Relaxed surfaces of ScMo (P4/nmm)

Miller indices refer to the conventional cell with roughly a = 3.2 Å, c = 7.5 Å. A slab's termination, or an adsorbate's site, needn't be the most stable one. Unless it was free, the lattice is the bulk crystal's, which may come from another functional.

A (001) slab (4 Mo and 4 Sc atoms), relaxed in r2SCAN:
8
Lattice="3.2184 0 0 0 3.2184 0 0 0 27.3715" pbc="T T F"
Sc 2.414 2.414 7.499
Mo 0.805 0.805 9.207
Mo 2.414 2.414 10.609
Sc 0.805 0.805 12.376
Sc 2.414 2.414 14.995
Mo 0.805 0.805 16.762
Mo 2.414 2.414 18.164
Sc 0.805 0.805 19.872
